Relaxed point defects in ScSiS3 (P-31m)

Each is one defect in a periodic cell, named by the atoms that it adds and removes. Nearby atoms may have rearranged, and its site needn't be the most stable one. Unless it was free, the lattice is the bulk crystal's, which may come from another functional.

S in place of one Si atom (S37Sc12Si11, charge +2), loosely relaxed in r2SCAN+rVV10:
60
Lattice="9.3056 5.3726 0 0 10.7451 0 0 0 12.8211" pbc="T T T"
S 9.304 5.385 1.046
Si 3.099 5.379 1.106
Si 6.205 10.752 1.119
S 2.051 3.567 1.574
S 5.183 5.385 1.605
S 2.063 7.18 1.618
S 5.164 8.941 1.617
S 8.287 10.756 1.639
S 8.319 14.418 1.644
S 8.321 7.071 1.668
S 1.964 10.75 1.67
S 5.167 12.552 1.655
S 1.038 1.793 4.801
S 4.135 3.568 4.773
S 1.024 5.362 4.783
S 7.228 5.363 4.778
S 4.141 7.166 4.806
S 1.033 8.94 4.772
S 7.241 8.935 4.763
S 4.123 10.735 4.767
S 7.244 12.54 4.791
Si 3.1 5.364 5.304
Si 6.203 10.735 5.278
Si 9.303 16.11 5.298
Sc 6.182 3.587 6.406
Sc 0.021 7.155 6.41
Sc 6.219 7.156 6.41
Sc 3.084 8.957 6.407
Sc 9.289 8.962 6.41
Sc 3.122 12.531 6.407
Si 0.002 0.006 7.516
Si 3.104 5.379 7.523
Si 6.205 10.752 7.507
S 2.062 3.575 8.017
S 5.182 5.381 8.04
S 2.068 7.178 8.048
S 8.273 7.175 8.046
S 5.167 8.954 8.008
S 2.077 10.754 8.036
S 8.276 10.754 8.032
S 5.172 12.547 8.036
S 8.267 14.323 8.015
S 4.134 3.561 11.173
S 1.015 5.358 11.177
S 7.247 5.357 11.248
S 4.136 7.167 11.197
S 7.235 8.931 11.215
S 1.023 8.958 11.245
S 4.113 10.73 11.228
S 1.028 1.773 11.271
S 7.246 12.55 11.26
Si 9.302 16.111 11.591
Si 3.095 5.36 11.705
Si 6.198 10.738 11.72
Sc 6.124 3.574 12.816
Sc 0.035 7.105 12.807
Sc 6.161 7.167 12.791
Sc 3.12 8.915 12.805
Sc 9.292 9.015 12.8
Sc 3.165 12.565 12.811

S in place of one Si atom (S37Sc12Si11, charge -2), loosely relaxed in r2SCAN+rVV10:
60
Lattice="9.3056 5.3726 0 0 10.7451 0 0 0 12.8211" pbc="T T T"
Sc 6.288 7.207 0.093
Sc 3.089 9.039 0.062
Sc 9.252 9.002 0.078
Sc 0.001 7.37 0.19
Si 3.098 5.407 1.124
Si 6.22 10.767 1.112
S 8.275 7.272 1.41
S 0.259 9.823 1.459
S 2.487 10.909 1.531
S 2.081 3.613 1.627
S 5.154 5.394 1.631
S 5.2 8.973 1.639
S 5.155 12.564 1.615
S 7.723 14.043 1.649
S 2.104 7.195 1.713
S 8.272 10.787 1.678
S 1.038 1.791 4.776
S 4.137 3.565 4.768
S 1.021 5.362 4.783
S 7.222 5.358 4.756
S 4.14 7.164 4.803
S 1.031 8.93 4.766
S 7.238 8.929 4.756
S 4.124 10.728 4.778
S 7.24 12.531 4.82
Si 3.099 5.361 5.282
Si 6.2 10.721 5.282
Si 9.299 16.109 5.256
Sc 6.187 3.585 6.385
Sc 0.016 7.154 6.397
Sc 6.226 7.152 6.378
Sc 3.079 8.956 6.389
Sc 9.28 8.951 6.375
Sc 3.116 12.525 6.375
Si 0.002 0.008 7.483
Si 3.103 5.379 7.503
Si 6.204 10.745 7.5
S 2.054 3.573 7.969
S 5.184 5.382 8
S 2.066 7.175 8.018
S 8.27 7.174 8.008
S 5.163 8.939 7.972
S 8.282 10.745 7.999
S 2.077 10.755 7.994
S 5.165 12.547 7.998
S 8.266 14.326 7.977
S 4.039 3.659 11.095
S 4.164 10.763 11.144
S 4.156 7.213 11.237
S 7.247 8.972 11.17
S 7.24 12.561 11.198
S 0.972 5.497 11.265
S 1.021 9.057 11.29
S 0.974 1.705 11.43
S 7.359 5.335 11.45
Si 3.045 5.465 11.722
Si 6.221 10.762 11.699
Si 0.032 10.725 12.278
Sc 6.056 3.586 12.717
Sc 3.128 1.823 12.764

S in place of one Si atom (S37Sc12Si11, charge -1, atomic moments summing to 0.7 μB), loosely relaxed in r2SCAN+rVV10:
60
Lattice="9.3056 5.3726 0 0 10.7451 0 0 0 12.8211" pbc="T T T"
Sc 3.133 9.003 0.041
Sc 9.279 12.493 0.025
Sc 6.252 7.197 0.067
Sc 9.248 8.958 0.059
Si 3.088 5.408 1.105
Si 6.207 10.754 1.095
S 8.177 7.381 1.54
S 0.136 10.37 1.513
S 7.975 14.081 1.543
S 2.073 3.61 1.608
S 5.152 5.386 1.623
S 2.048 7.207 1.638
S 5.175 8.969 1.638
S 2.438 10.889 1.552
S 5.185 12.559 1.605
S 8.264 10.767 1.652
S 1.04 1.795 4.792
S 4.137 3.567 4.779
S 1.025 5.364 4.787
S 7.227 5.36 4.767
S 4.14 7.167 4.813
S 1.031 8.941 4.764
S 7.238 8.938 4.773
S 4.127 10.734 4.789
S 7.243 12.539 4.818
Si 3.101 5.363 5.297
Si 6.203 10.733 5.294
Si 9.301 16.113 5.281
Sc 6.187 3.591 6.399
Sc 0.02 7.159 6.402
Sc 6.229 7.155 6.394
Sc 3.079 8.962 6.4
Sc 9.285 8.955 6.394
Sc 3.117 12.528 6.396
Si 0.002 0.009 7.506
Si 3.105 5.379 7.518
Si 6.206 10.75 7.511
S 2.058 3.574 7.993
S 5.185 5.386 8.021
S 2.069 7.18 8.032
S 8.273 7.177 8.029
S 5.164 8.944 7.985
S 2.077 10.755 8.022
S 8.285 10.753 8.012
S 5.169 12.551 8.017
S 8.268 14.325 7.998
S 4.098 3.627 11.12
S 1.003 5.384 11.187
S 4.145 7.198 11.22
S 7.238 8.942 11.165
S 4.142 10.747 11.151
S 7.222 12.53 11.171
S 0.98 1.689 11.432
S 7.343 5.354 11.416
S 1.003 8.987 11.38
Si 3.075 5.419 11.703
Si 6.205 10.729 11.685
Si 0.019 10.695 12.163
Sc 3.151 1.824 12.781
Sc 6.11 3.579 12.761
